Relaxed structures: Pm-3m NiAl(110) on Cmcm CaPtO3(010)

6 cells of NiAl(110) on 3 of CaPtO3(010), with [1-10] along [10-1]; the film is strained by +2.1% and −2.0% in the plane and −0.3% along its normal. The learned potential PET-MAD placed the film on the substrate, for up to three pairs of terminations. DFT then relaxed up to 6 Å on each side of the interface, with the rest of the substrate held and the rest of the film rigid, and the same atoms of each slab alone.

The interface (36 Al, 30 Ca, 36 Ni, 90 O and 30 Pt atoms), relaxed in r2SCAN+rVV10:
222
Lattice="3.142 7.3569 0 -9.4261 0 0 0 0 51.2" pbc="T T F"
O -6.283 3.959 6.512
O -3.141 3.959 6.512
O 0.001 3.959 6.512
Pt -4.713 3.803 7.662
Pt -1.571 3.803 7.662
Pt 1.571 3.803 7.662
O -4.711 5.507 8.614
O -1.569 5.507 8.614
O 1.573 5.507 8.614
O -6.284 3.208 8.937
O -3.142 3.208 8.937
O 0 3.208 8.937
Ca -6.282 5.407 10.145
Ca -3.14 5.407 10.145
Ca 0.002 5.407 10.145
Ca -7.857 2.01 10.177
Ca -4.715 2.01 10.177
Ca -1.573 2.01 10.177
O -4.712 7.066 11.258
O -1.57 7.066 11.258
O 1.572 7.066 11.258
O -4.711 4.036 11.369
O -1.569 4.036 11.369
O 1.573 4.036 11.369
O -6.287 1.845 11.776
O -3.145 1.845 11.776
O -0.003 1.845 11.776
Pt -6.284 0.005 12.571
Pt -3.142 0.005 12.571
Pt 0 0.005 12.571
Pt -6.283 3.682 12.617
Pt -3.141 3.682 12.617
Pt 0.001 3.682 12.617
O -6.284 5.518 13.405
O -3.142 5.518 13.405
O 0 5.518 13.405
O -7.855 0.347 13.858
O -4.713 0.347 13.858
O -1.571 0.347 13.858
O -7.855 3.331 13.858
O -4.713 3.331 13.858
O -1.571 3.331 13.858
Ca -6.284 1.839 15.038
Ca -3.142 1.839 15.038
Ca 0 1.839 15.038
Ca -4.713 5.518 15.061
Ca -1.571 5.518 15.061
Ca 1.571 5.518 15.061
O -6.284 4.026 16.241
O -3.142 4.026 16.241
O 0 4.026 16.241
O -6.284 7.009 16.241
O -3.142 7.009 16.241
O 0 7.009 16.241
O -7.855 1.839 16.694
O -4.713 1.839 16.694
O -1.571 1.839 16.694
Pt -7.855 0 17.511
Pt -4.713 0 17.511
Pt -1.571 0 17.511
Pt -4.713 3.679 17.511
Pt -1.571 3.679 17.511
Pt 1.571 3.679 17.511
O -4.713 5.518 18.329
O -1.571 5.518 18.329
O 1.571 5.518 18.329
O -6.284 0.347 18.782
O -3.142 0.347 18.782
O 0 0.347 18.782
O -6.284 3.331 18.782
O -3.142 3.331 18.782
O 0 3.331 18.782
Ca -7.855 1.839 19.962
Ca -4.713 1.839 19.962
Ca -1.571 1.839 19.962
Ca -6.284 5.518 19.985
Ca -3.142 5.518 19.985
Ca 0 5.518 19.985
O -4.713 4.026 21.165
O -1.571 4.026 21.165
O 1.571 4.026 21.165
O -4.713 7.009 21.165
O -1.571 7.009 21.165
O 1.571 7.009 21.165
O -6.284 1.839 21.618
O -3.142 1.839 21.618
O 0 1.839 21.618
Pt -6.284 0 22.436
Pt -3.142 0 22.436
Pt 0 0 22.436
Pt -6.284 3.679 22.436
Pt -3.142 3.679 22.436
Pt 0 3.679 22.436
O -6.284 5.518 23.254
O -3.142 5.518 23.254
O 0 5.518 23.254
O -7.855 0.347 23.707
O -4.713 0.347 23.707
O -1.571 0.347 23.707
O -7.855 3.331 23.707
O -4.713 3.331 23.707
O -1.571 3.331 23.707
Ca -6.284 1.839 24.886
Ca -3.142 1.839 24.886
Ca 0 1.839 24.886
Ca -4.713 5.518 24.91
Ca -1.571 5.518 24.91
Ca 1.571 5.518 24.91
O -6.284 4.026 26.09
O -3.142 4.026 26.09
O 0 4.026 26.09
O -6.284 7.009 26.09
O -3.142 7.009 26.09
O 0 7.009 26.09
O -7.855 1.839 26.543
O -4.713 1.839 26.543
O -1.571 1.839 26.543
Pt -1.568 7.349 27.345
Pt -4.713 7.354 27.344
Pt 1.571 7.351 27.346
Pt -4.714 3.691 27.366
Pt -1.569 3.688 27.364
Pt 1.573 3.691 27.366
O -4.722 5.523 28.184
O -1.557 5.518 28.186
O 1.578 5.522 28.192
O -6.288 0.325 28.594
O -3.134 0.318 28.597
O 0 0.322 28.603
O 0.002 3.384 28.647
O -6.285 3.385 28.655
O -3.14 3.386 28.656
Ca -7.908 1.79 29.811
Ca -4.707 1.774 29.751
Ca -1.517 1.788 29.808
Ca -6.28 5.617 29.838
Ca -3.143 5.619 29.79
Ca 0.016 5.597 29.829
O -1.571 6.791 31.008
O -4.728 6.776 31.139
O -3.113 1.927 31.178
O -6.301 1.993 31.176
O 1.627 6.761 31.197
O -0.005 2.132 31.294
Pt -6.25 0.197 32.157
Pt -3.172 0.157 32.194
Pt 0.028 0.197 32.321
O -4.71 1.11 32.995
O -7.716 0.986 33.297
O -1.712 0.956 33.374
Al -5.873 5.87 34.293
Al -7.422 2.399 34.402
Al -0.553 3.594 34.464
Al -3.22 4.715 34.465
Ni -1.066 5.914 34.596
Al 0.996 7.042 34.602
Al -4.774 1.097 34.739
Ni -2.566 2.36 34.721
Ni 1.522 4.706 34.732
Ni -3.75 7.039 34.68
Ni -5.37 3.553 34.756
Ni -0.12 1.165 34.877
Al -8.167 0.425 36.62
Ni -3.434 0.425 36.583
Ni -6.141 1.705 36.571
Al -3.981 2.921 36.599
Ni 0.73 2.877 36.576
Al -6.622 4.145 36.648
Ni -1.882 4.128 36.575
Al 0.189 5.337 36.627
Ni -4.542 5.375 36.574
Al -2.408 6.548 36.579
Ni 2.305 6.567 36.568
Al -1.396 1.688 36.701
Al -4.779 1.063 38.595
Ni -0.054 1.053 38.63
Al -7.399 2.292 38.623
Ni -2.699 2.301 38.63
Ni -5.292 3.516 38.598
Al -0.587 3.517 38.62
Ni 1.503 4.741 38.62
Al -3.206 4.751 38.6
Al -5.822 5.968 38.617
Ni -1.113 5.976 38.606
Ni -3.721 7.2 38.606
Al 0.989 7.186 38.62
Al -8.182 0.45 40.635
Ni -3.468 0.45 40.642
Ni -6.087 1.676 40.642
Al -1.374 1.676 40.635
Al -3.992 2.902 40.635
Ni 0.721 2.902 40.642
Al -6.611 4.128 40.635
Ni -1.897 4.128 40.642
Ni -4.515 5.354 40.642
Al 0.197 5.354 40.635
Al -2.421 6.581 40.635
Ni 2.292 6.58 40.642
Ni -0.065 1.063 42.603
Ni -2.684 2.289 42.603
Ni -5.302 3.516 42.603
Ni 1.506 4.742 42.603
Ni -1.112 5.968 42.603
Ni -3.731 7.194 42.603
Al -4.778 1.063 42.656
Al -7.396 2.29 42.656
Al -0.589 3.516 42.656
Al -3.207 4.742 42.656
Al -5.825 5.968 42.656
Al 0.982 7.194 42.656
Ni -3.467 0.453 44.566
Ni -6.085 1.679 44.566
Ni 0.723 2.905 44.566
Ni -1.896 4.131 44.566
Ni -4.514 5.358 44.566
Ni 2.294 6.584 44.566
Al -8.18 0.454 44.715
Al -1.373 1.68 44.715
Al -3.991 2.906 44.715
Al -6.609 4.132 44.715
Al 0.198 5.359 44.715
Al -2.42 6.585 44.715

The strained slab of Pm-3m NiAl(110) alone (36 Al and 36 Ni atoms), relaxed in r2SCAN+rVV10:
72
Lattice="3.142 7.3569 0 -9.4261 0 0 0 0 24" pbc="T T F"
Al -4.764 1.068 6.86
Al -7.382 2.294 6.86
Al -0.575 3.52 6.86
Al -3.193 4.746 6.86
Al -5.811 5.972 6.86
Al 0.997 7.198 6.86
Ni -0.051 1.068 7.067
Ni -2.669 2.294 7.068
Ni -5.287 3.52 7.068
Ni 1.52 4.746 7.068
Ni -1.098 5.972 7.068
Ni -3.717 7.199 7.068
Al -8.168 0.455 8.96
Ni -3.455 0.454 8.988
Ni -6.073 1.68 8.988
Al -1.36 1.68 8.96
Al -3.978 2.907 8.96
Ni 0.734 2.907 8.988
Al -6.597 4.133 8.96
Ni -1.884 4.133 8.988
Ni -4.502 5.359 8.988
Al 0.211 5.359 8.96
Al -2.407 6.585 8.96
Ni 2.306 6.585 8.988
Al -4.764 1.067 10.986
Ni -0.051 1.067 10.963
Al -7.382 2.293 10.986
Ni -2.669 2.293 10.963
Ni -5.288 3.519 10.963
Al -0.575 3.519 10.986
Al -3.193 4.746 10.986
Ni 1.52 4.745 10.963
Al -5.811 5.972 10.986
Ni -1.098 5.972 10.963
Ni -3.717 7.198 10.963
Al 0.996 7.198 10.986
Al -8.168 0.454 12.999
Ni -3.455 0.454 13.007
Ni -6.073 1.68 13.007
Al -1.36 1.68 12.999
Al -3.979 2.906 12.999
Ni 0.735 2.906 13.007
Al -6.597 4.132 12.999
Ni -1.884 4.132 13.007
Ni -4.502 5.358 13.007
Al 0.211 5.359 12.999
Al -2.408 6.585 12.999
Ni 2.306 6.585 13.007
Al -4.764 1.068 15.021
Ni -0.052 1.067 14.967
Al -7.383 2.294 15.021
Ni -2.67 2.294 14.967
Ni -5.288 3.52 14.967
Al -0.575 3.52 15.021
Al -3.194 4.746 15.021
Ni 1.519 4.746 14.967
Al -5.812 5.972 15.021
Ni -1.099 5.972 14.967
Ni -3.717 7.198 14.967
Al 0.996 7.198 15.021
Ni -3.453 0.457 16.93
Ni -6.071 1.683 16.93
Ni 0.736 2.909 16.93
Ni -1.882 4.136 16.93
Ni -4.5 5.362 16.93
Ni 2.307 6.588 16.93
Al -8.167 0.458 17.079
Al -1.359 1.684 17.079
Al -3.978 2.91 17.079
Al -6.596 4.136 17.079
Al 0.212 5.363 17.079
Al -2.407 6.589 17.079

The interface (36 Al, 30 Ca, 36 Ni, 90 O and 30 Pt atoms), relaxed in r2SCAN+rVV10:
222
Lattice="3.142 7.3569 0 -9.4261 0 0 0 0 50.4" pbc="T T F"
Ca -7.861 1.84 6.745
Ca -4.719 1.84 6.745
Ca -1.577 1.84 6.745
O -4.711 3.954 7.574
O -1.569 3.954 7.574
O 1.573 3.954 7.574
O -4.712 7.08 7.576
O -1.57 7.08 7.576
O 1.572 7.08 7.576
O -6.289 1.839 8.133
O -3.147 1.839 8.133
O -0.005 1.839 8.133
Pt -6.281 3.727 8.852
Pt -3.139 3.727 8.852
Pt 0.003 3.727 8.852
Pt -6.283 7.309 8.853
Pt -3.141 7.309 8.853
Pt 0.001 7.309 8.853
O -6.284 5.518 9.661
O -3.142 5.518 9.661
O 0 5.518 9.661
O -7.854 0.293 10.138
O -4.712 0.293 10.138
O -1.57 0.293 10.138
O -7.853 3.386 10.136
O -4.711 3.386 10.136
O -1.569 3.386 10.136
Ca -6.284 1.838 11.296
Ca -3.142 1.838 11.296
Ca 0 1.838 11.296
Ca -4.712 5.518 11.336
Ca -1.57 5.518 11.336
Ca 1.572 5.518 11.336
O -6.284 4.026 12.512
O -3.142 4.026 12.512
O 0 4.026 12.512
O -6.284 7.009 12.512
O -3.142 7.009 12.512
O 0 7.009 12.512
O -7.855 1.839 12.965
O -4.713 1.839 12.965
O -1.571 1.839 12.965
Pt -7.855 0 13.783
Pt -4.713 0 13.783
Pt -1.571 0 13.783
Pt -4.713 3.679 13.783
Pt -1.571 3.679 13.783
Pt 1.571 3.679 13.783
O -4.713 5.518 14.601
O -1.571 5.518 14.601
O 1.571 5.518 14.601
O -6.284 0.347 15.054
O -3.142 0.347 15.054
O 0 0.347 15.054
O -6.284 3.331 15.054
O -3.142 3.331 15.054
O 0 3.331 15.054
Ca -7.855 1.839 16.234
Ca -4.713 1.839 16.234
Ca -1.571 1.839 16.234
Ca -6.284 5.518 16.257
Ca -3.142 5.518 16.257
Ca 0 5.518 16.257
O -4.713 4.026 17.437
O -1.571 4.026 17.437
O 1.571 4.026 17.437
O -4.713 7.009 17.437
O -1.571 7.009 17.437
O 1.571 7.009 17.437
O -6.284 1.839 17.89
O -3.142 1.839 17.89
O 0 1.839 17.89
Pt -6.284 0 18.708
Pt -3.142 0 18.708
Pt 0 0 18.708
Pt -6.284 3.679 18.708
Pt -3.142 3.679 18.708
Pt 0 3.679 18.708
O -6.284 5.518 19.525
O -3.142 5.518 19.525
O 0 5.518 19.525
O -7.855 0.347 19.978
O -4.713 0.347 19.978
O -1.571 0.347 19.978
O -7.855 3.331 19.978
O -4.713 3.331 19.978
O -1.571 3.331 19.978
Ca -6.284 1.839 21.158
Ca -3.142 1.839 21.158
Ca 0 1.839 21.158
Ca -4.713 5.518 21.181
Ca -1.571 5.518 21.181
Ca 1.571 5.518 21.181
O -6.284 4.026 22.361
O -3.142 4.026 22.361
O 0 4.026 22.361
O -6.284 7.009 22.361
O -3.142 7.009 22.361
O 0 7.009 22.361
O -7.855 1.839 22.814
O -4.713 1.839 22.814
O -1.571 1.839 22.814
Pt -7.855 0 23.632
Pt -4.713 0 23.632
Pt -1.571 0 23.632
Pt -4.713 3.679 23.632
Pt -1.571 3.679 23.632
Pt 1.571 3.679 23.632
O -4.713 5.518 24.45
O -1.571 5.518 24.45
O 1.571 5.518 24.45
O -6.284 0.347 24.903
O -3.142 0.347 24.903
O 0 0.347 24.903
O -6.284 3.331 24.903
O -3.142 3.331 24.903
O 0 3.331 24.903
Ca -7.857 1.839 26.071
Ca -4.709 1.839 26.073
Ca -1.573 1.84 26.075
Ca -6.284 5.517 26.114
Ca -3.141 5.52 26.115
Ca 0 5.517 26.116
O -4.708 3.995 27.259
O -1.571 3.995 27.263
O 1.569 3.986 27.254
O -4.715 7.046 27.255
O -1.568 7.047 27.259
O 1.567 7.039 27.262
O -6.281 1.841 27.732
O -0.006 1.837 27.741
O -3.139 1.842 27.752
Pt -6.285 0.043 28.529
Pt -3.139 0.036 28.542
Pt -0.006 0.035 28.536
Pt -6.279 3.64 28.529
Pt -3.14 3.647 28.543
Pt -0.003 3.639 28.535
O -6.29 5.515 29.26
O -3.135 5.525 29.262
O -0.001 5.515 29.266
O -7.855 0.302 29.767
O -4.716 0.305 29.779
O -1.572 0.258 29.787
O -7.853 3.357 29.766
O -4.714 3.409 29.777
O -1.567 3.407 29.789
Ca 1.569 5.417 30.728
Ca -4.713 5.567 30.71
Ca -1.569 5.569 30.738
Al -5.099 0.928 33.423
Al -7.719 2.145 33.403
Al -0.908 3.349 33.471
Al 0.652 7.078 33.535
Al -3.515 4.576 33.589
Al -6.154 5.832 33.617
Ni -4.026 7.028 33.649
Ni -0.371 0.912 33.671
Ni -3.011 2.147 33.685
Ni -5.644 3.388 33.653
Ni 1.157 4.618 33.663
Ni -1.422 5.815 33.672
Al -8.494 0.308 35.569
Ni -3.804 0.313 35.597
Ni -6.411 1.534 35.566
Al -1.692 1.532 35.571
Al -4.324 2.758 35.569
Ni 0.407 2.753 35.579
Al -6.938 3.98 35.574
Ni -2.205 3.977 35.614
Ni -4.834 5.208 35.635
Al -0.125 5.209 35.594
Al -2.742 6.44 35.583
Ni 1.96 6.443 35.628
Al -5.106 0.923 37.596
Ni -0.386 0.916 37.574
Al -7.716 2.144 37.591
Ni -3.005 2.146 37.572
Ni -5.623 3.373 37.578
Al -0.902 3.366 37.602
Al -3.523 4.595 37.61
Ni 1.188 4.596 37.587
Al -6.149 5.824 37.612
Ni -1.436 5.824 37.589
Ni -4.055 7.05 37.582
Al 0.653 7.054 37.607
Al -8.504 0.306 39.614
Ni -3.79 0.306 39.622
Ni -6.409 1.532 39.622
Al -1.696 1.532 39.614
Al -4.314 2.758 39.614
Ni 0.399 2.758 39.622
Al -6.933 3.984 39.614
Ni -2.219 3.984 39.622
Ni -4.837 5.21 39.622
Al -0.125 5.21 39.614
Al -2.743 6.437 39.614
Ni 1.97 6.436 39.622
Al -5.1 0.92 41.636
Ni -0.387 0.919 41.583
Al -7.718 2.146 41.636
Ni -3.006 2.146 41.583
Ni -5.624 3.372 41.583
Al -0.911 3.372 41.636
Al -3.529 4.598 41.636
Ni 1.184 4.598 41.583
Al -6.147 5.824 41.636
Ni -1.435 5.824 41.583
Ni -4.053 7.05 41.583
Al 0.66 7.05 41.636
Ni -3.789 0.309 43.546
Ni -6.407 1.535 43.546
Ni 0.401 2.761 43.546
Ni -2.218 3.988 43.546
Ni -4.836 5.214 43.546
Ni 1.972 6.44 43.546
Al -8.502 0.31 43.694
Al -1.695 1.536 43.694
Al -4.313 2.762 43.694
Al -6.931 3.989 43.694
Al -0.124 5.215 43.694
Al -2.742 6.441 43.694

The interface (36 Al, 30 Ca, 36 Ni, 90 O and 30 Pt atoms), relaxed in r2SCAN+rVV10:
222
Lattice="3.142 7.3569 0 -9.4261 0 0 0 0 50.4" pbc="T T F"
Ca -6.28 5.521 6.932
Ca -3.138 5.521 6.932
Ca 0.004 5.521 6.932
O -4.714 4.031 7.558
O -1.571 4.031 7.558
O 1.57 4.031 7.558
O -4.712 7.006 7.556
O -1.57 7.006 7.556
O 1.572 7.006 7.556
O -6.293 1.842 7.987
O -3.151 1.842 7.987
O -0.009 1.842 7.987
Pt -6.283 0.095 8.826
Pt -3.141 0.095 8.826
Pt 0.001 0.095 8.826
Pt -6.283 3.587 8.828
Pt -3.141 3.587 8.828
Pt 0.001 3.587 8.828
O -6.283 5.519 9.578
O -3.141 5.519 9.578
O 0.001 5.519 9.578
O -7.855 0.392 10.078
O -4.713 0.392 10.078
O -1.571 0.392 10.078
O -7.855 3.287 10.079
O -4.713 3.287 10.079
O -1.571 3.287 10.079
Ca -4.712 5.517 11.246
Ca -1.57 5.517 11.246
Ca 1.573 5.517 11.246
Ca -6.284 1.839 11.32
Ca -3.142 1.839 11.32
Ca 0 1.839 11.32
O -6.284 4.026 12.473
O -3.142 4.026 12.473
O 0 4.026 12.473
O -6.284 7.009 12.473
O -3.142 7.009 12.473
O 0 7.009 12.473
O -7.855 1.839 12.926
O -4.713 1.839 12.926
O -1.571 1.839 12.926
Pt -7.855 0 13.744
Pt -4.713 0 13.744
Pt -1.571 0 13.744
Pt -4.713 3.679 13.744
Pt -1.571 3.679 13.744
Pt 1.571 3.679 13.744
O -4.713 5.518 14.562
O -1.571 5.518 14.562
O 1.571 5.518 14.562
O -6.284 0.347 15.015
O -3.142 0.347 15.015
O 0 0.347 15.015
O -6.284 3.331 15.015
O -3.142 3.331 15.015
O 0 3.331 15.015
Ca -7.855 1.839 16.194
Ca -4.713 1.839 16.194
Ca -1.571 1.839 16.194
Ca -6.284 5.518 16.218
Ca -3.142 5.518 16.218
Ca 0 5.518 16.218
O -4.713 4.026 17.397
O -1.571 4.026 17.397
O 1.571 4.026 17.397
O -4.713 7.009 17.397
O -1.571 7.009 17.397
O 1.571 7.009 17.397
O -6.284 1.839 17.851
O -3.142 1.839 17.851
O 0 1.839 17.851
Pt -6.284 0 18.668
Pt -3.142 0 18.668
Pt 0 0 18.668
Pt -6.284 3.679 18.668
Pt -3.142 3.679 18.668
Pt 0 3.679 18.668
O -6.284 5.518 19.486
O -3.142 5.518 19.486
O 0 5.518 19.486
O -7.855 0.347 19.939
O -4.713 0.347 19.939
O -1.571 0.347 19.939
O -7.855 3.331 19.939
O -4.713 3.331 19.939
O -1.571 3.331 19.939
Ca -6.284 1.839 21.119
Ca -3.142 1.839 21.119
Ca 0 1.839 21.119
Ca -4.713 5.518 21.142
Ca -1.571 5.518 21.142
Ca 1.571 5.518 21.142
O -6.284 4.026 22.322
O -3.142 4.026 22.322
O 0 4.026 22.322
O -6.284 7.009 22.322
O -3.142 7.009 22.322
O 0 7.009 22.322
O -7.855 1.839 22.775
O -4.713 1.839 22.775
O -1.571 1.839 22.775
Pt -7.855 0 23.593
Pt -4.713 0 23.593
Pt -1.571 0 23.593
Pt -4.713 3.679 23.593
Pt -1.571 3.679 23.593
Pt 1.571 3.679 23.593
O -4.713 5.518 24.41
O -1.571 5.518 24.41
O 1.571 5.518 24.41
O -6.284 0.347 24.863
O -3.142 0.347 24.863
O 0 0.347 24.863
O -6.284 3.331 24.863
O -3.142 3.331 24.863
O 0 3.331 24.863
Ca -6.285 5.517 26.041
Ca -3.142 5.517 26.037
Ca 0.001 5.518 26.04
Ca -7.855 1.839 26.086
Ca -4.713 1.839 26.086
Ca -1.571 1.839 26.086
O -4.715 4.065 27.231
O -1.569 4.067 27.231
O 1.571 4.063 27.23
O -4.716 6.968 27.231
O -1.57 6.969 27.231
O 1.572 6.972 27.23
O -6.284 1.837 27.739
O -3.142 1.84 27.739
O 0 1.839 27.739
Pt -6.285 3.749 28.498
Pt 0.002 3.75 28.497
Pt -3.143 3.754 28.494
Pt -6.286 7.286 28.497
Pt -3.142 7.28 28.494
Pt 0.002 7.284 28.497
O -6.293 5.518 29.314
O -3.145 5.517 29.32
O 0.01 5.517 29.316
O -7.861 0.356 29.738
O -4.71 0.36 29.732
O -1.571 0.376 29.74
O -7.852 3.303 29.741
O -4.717 3.311 29.732
O -1.567 3.324 29.736
Ca -3.14 1.868 30.546
Ca -6.285 1.798 30.556
Ca 0.001 1.849 30.585
Al -3.071 5.646 33.234
Al -0.455 4.431 33.271
Al -5.682 6.859 33.288
Al -2.007 0.718 33.394
Al -4.646 1.973 33.444
Al -7.279 3.22 33.373
Ni -6.758 0.767 33.483
Ni 0.074 1.964 33.5
Ni -2.525 3.17 33.476
Ni -5.157 4.414 33.483
Ni 1.642 5.647 33.504
Ni -0.99 6.885 33.475
Al -5.432 0.125 35.394
Ni -0.701 0.123 35.434
Al -8.045 1.353 35.415
Al -1.24 2.584 35.411
Al -3.85 3.811 35.391
Ni 0.843 3.812 35.427
Al -6.47 5.034 35.392
Ni -1.767 5.034 35.392
Ni -4.373 6.258 35.398
Al 0.325 6.259 35.39
Ni -3.327 1.35 35.459
Ni -5.96 2.588 35.456
Ni -6.733 0.741 37.409
Al -2.018 0.738 37.433
Al -4.643 1.968 37.435
Ni 0.07 1.968 37.413
Al -7.268 3.198 37.432
Ni -2.551 3.194 37.407
Ni -5.165 4.418 37.396
Al -0.46 4.424 37.42
Al -3.07 5.646 37.413
Ni 1.641 5.647 37.392
Al -5.682 6.868 37.423
Ni -0.976 6.874 37.398
Al -5.428 0.129 39.437
Ni -0.714 0.129 39.444
Al -8.046 1.355 39.437
Ni -3.333 1.355 39.444
Ni -5.951 2.581 39.444
Al -1.238 2.581 39.437
Al -3.857 3.807 39.437
Ni 0.857 3.807 39.444
Al -6.475 5.033 39.437
Ni -1.762 5.033 39.444
Ni -4.38 6.259 39.444
Al 0.333 6.259 39.437
Ni -6.737 0.742 41.405
Ni 0.07 1.968 41.405
Ni -2.548 3.195 41.405
Ni -5.167 4.421 41.405
Ni 1.641 5.647 41.405
Ni -0.977 6.873 41.405
Al -2.024 0.742 41.459
Al -4.643 1.968 41.459
Al -7.261 3.195 41.459
Al -0.453 4.421 41.459
Al -3.072 5.647 41.459
Al -5.69 6.873 41.459
Ni -0.713 0.132 43.368
Ni -3.331 1.358 43.368
Ni -5.95 2.584 43.368
Ni 0.858 3.81 43.368
Ni -1.76 5.037 43.368
Ni -4.379 6.263 43.368
Al -5.427 0.133 43.517
Al -8.045 1.359 43.517
Al -1.237 2.585 43.517
Al -3.856 3.811 43.517
Al -6.474 5.037 43.517
Al 0.334 6.263 43.517
